Relaxed structures from a DFT study of the aqueous equilibrium [In(SO4)(H2O)5]⁺ + SO4²⁻ ⇌ [In(SO4)2(H2O)4]⁻ + H2O; ligand, in any protonation state: sulfate

They can include metastable forms and fragments. Learned potentials proposed many of the starting structures.

A dissolved species (8 H, 1 In, 12 O and 2 S atoms, charge -1, singlet), relaxed in B3LYP-D4 in a continuum of water:
23
pbc="F F F"
In -0.077 -0.036 -0.017
O 1.772 -0.173 -1.092
S 1.901 -0.075 -2.621
O 1.387 1.259 -3.017
O 1.049 -1.145 -3.2
O 3.307 -0.247 -2.963
O 0.67 1.156 1.599
S 0.29 0.964 3.077
O 0.693 -0.412 3.456
O 0.994 1.977 3.853
O -1.184 1.111 3.171
O -2.096 0.171 0.88
O 0.434 -1.806 1.222
O -0.967 -1.412 -1.514
O -0.509 1.771 -1.239
H -1.949 0.516 1.81
H -2.581 -0.668 0.965
H -0.257 -2.489 1.245
H 0.546 -1.471 2.16
H -0.321 -1.424 -2.282
H -1.819 -1.108 -1.869
H 0.125 1.744 -2.013
H -1.407 1.796 -1.612

A dissolved species (8 H, 1 In, 12 O and 2 S atoms, charge -1, singlet), relaxed in B3LYP-D4 in a continuum of water:
23
pbc="F F F"
In -0.028 0.077 -0.024
O 1.355 -0.641 1.449
S 1.626 0.043 2.799
O 0.338 0.078 3.535
O 2.64 -0.734 3.499
O 2.086 1.424 2.505
O -0.763 -1.848 -0.612
S -1.075 -2.261 -2.06
O -2.079 -1.3 -2.581
O -1.585 -3.626 -2.034
O 0.189 -2.148 -2.827
O 0.775 2.116 0.324
O -1.499 0.23 1.636
O -1.544 0.981 -1.369
O 1.472 -0.151 -1.648
H 1.319 2.053 1.166
H 0.092 2.789 0.482
H -0.966 0.217 2.483
H -2.018 1.052 1.639
H -1.867 0.23 -1.952
H -1.188 1.663 -1.962
H 1.585 0.638 -2.204
H 1.136 -0.882 -2.245

A dissolved species (10 H, 1 In, 13 O and 2 S atoms, charge -1, singlet), relaxed in B3LYP-D4 in a continuum of water:
26
pbc="F F F"
In -0.038 0.001 0.025
O 0.679 -1.499 -1.312
S -0.056 -2.032 -2.554
O -1.375 -2.54 -2.105
O 0.773 -3.085 -3.13
O -0.237 -0.889 -3.481
O 1.511 -0.167 1.628
S 2.06 0.941 2.519
O 2.873 0.335 3.569
O 0.893 1.675 3.086
O 2.855 1.849 1.654
O -0.538 -1.792 1.435
O -0.701 1.201 -1.87
O -0.955 1.576 1.25
O -2.218 -0.733 -0.329
O 1.685 1.327 -0.678
H 0.009 -1.672 2.231
H -1.462 -1.813 1.734
H -1.623 1.505 -1.876
H -0.616 0.554 -2.621
H -0.356 1.707 2.053
H -1.833 1.328 1.586
H -2.814 -0.08 -0.728
H -2.115 -1.458 -1.006
H 1.372 2.102 -1.17
H 2.226 1.657 0.091

A dissolved species with 12 outer waters (32 H, 1 In, 24 O and 2 S atoms, charge -1, singlet), relaxed in B3LYP-D4 in a continuum of water:
59
pbc="F F F"
In -0.507 0.575 -0.116
O 1.4 0.846 -1.105
S 1.593 1.164 -2.592
O 0.874 2.427 -2.865
O 0.958 0.044 -3.347
O 3.02 1.252 -2.852
O -0.031 2.086 1.354
S -0.274 1.952 2.86
O 0.498 0.784 3.339
O 0.164 3.196 3.489
O -1.723 1.707 3.055
O -2.499 0.364 0.77
O 0.428 -0.911 1.18
O -0.965 -1.032 -1.608
O -1.447 2.035 -1.49
H -2.476 0.898 1.599
H -2.701 -0.58 1.083
H -0.029 -1.798 1.094
H 0.434 -0.607 2.115
H -0.272 -0.933 -2.302
H -1.803 -0.764 -2.073
H -0.75 2.361 -2.11
H -2.103 1.541 -2.051
O 3.229 0.472 2.953
H 3.493 -0.219 3.578
H 2.268 0.607 3.118
O -2.87 0.285 -2.964
H -3.816 0.189 -3.149
H -2.399 0.321 -3.839
O 3.208 -2.809 -0.683
H 3.321 -1.918 -0.27
H 2.869 -2.633 -1.592
O 1.464 -4.624 0.296
H 1.765 -4.917 1.17
H 2.132 -3.947 0.001
O -0.772 -3.131 0.452
H -0.881 -2.734 -0.433
H 0.004 -3.752 0.385
O -2.962 -2.004 1.768
H -2.209 -2.547 1.453
H -2.728 -1.715 2.684
O -1.454 5.47 3.236
H -2.334 5.202 3.542
H -0.906 4.662 3.332
O 2.227 -2.427 -3.263
H 1.775 -1.556 -3.329
H 1.528 -3.08 -3.417
O -1.186 0.45 -5.055
H -1.188 -0.277 -5.695
H -0.376 0.311 -4.511
O 1.024 4.122 -0.384
H 0.687 3.482 0.272
H 1.016 3.629 -1.224
O -2.33 -0.816 4.172
H -3.088 -0.718 4.766
H -2.136 0.093 3.854
O 3.572 -0.242 0.287
H 3.44 -0.029 1.239
H 2.826 0.194 -0.175

A dissolved species with 12 outer waters (34 H, 1 In, 25 O and 2 S atoms, charge -1, singlet), relaxed in B3LYP-D4 in a continuum of water:
62
pbc="F F F"
In 0.258 0.99 0.383
O -1.705 1.353 1.364
S -2.059 2.136 2.603
O -2.206 3.56 2.21
O -0.973 1.99 3.598
O -3.325 1.581 3.121
O -0.482 0.742 -1.623
S 0.324 0.381 -2.864
O -0.616 0.221 -3.973
O 1.29 1.478 -3.113
O 1.065 -0.875 -2.588
O 1.893 -0.581 -0.027
O -0.268 3.273 0.185
O 1.176 1.073 2.372
O 2.011 2.223 -0.545
O -0.718 -1.009 0.796
H 1.808 -0.814 -0.981
H 2.798 -0.21 0.093
H 0.518 3.84 0.226
H -0.913 3.615 0.842
H 1.406 0.133 2.662
H 0.46 1.405 2.985
H 2.891 1.824 -0.334
H 1.901 2.135 -1.519
H -0.154 -1.792 0.991
H -1.465 -1.018 1.445
O 1.808 -1.382 3.088
H 2.77 -1.461 3.189
H 1.572 -2.024 2.383
O 3.762 2.115 2.724
H 2.819 1.843 2.695
H 4.107 1.737 3.548
O 0.153 -4.143 -4.207
H 0.269 -4.022 -3.237
H -0.143 -5.059 -4.315
O -2.861 -1.194 2.521
H -3.117 -0.291 2.806
H -2.663 -1.668 3.342
O -2.447 -2.909 -1.62
H -2.37 -2.658 -2.576
H -3.021 -3.69 -1.61
O 0.277 -3.334 -1.524
H -0.707 -3.265 -1.456
H 0.541 -2.45 -1.861
O -4.14 4.103 0.28
H -4.595 4.919 0.536
H -3.444 3.977 0.964
O -1.928 -2.248 -4.23
H -1.468 -1.383 -4.166
H -1.208 -2.909 -4.341
O 0.857 -3.242 1.158
H 0.749 -3.365 0.179
H 0.365 -3.972 1.565
O 3.998 0.706 -3.259
H 3.048 0.948 -3.228
H 4.001 -0.258 -3.171
O 4.171 0.863 0.363
H 5.067 0.846 -0.003
H 4.222 1.277 1.262
O -5.449 1.756 1.205
H -5.129 2.584 0.785
H -4.781 1.6 1.903
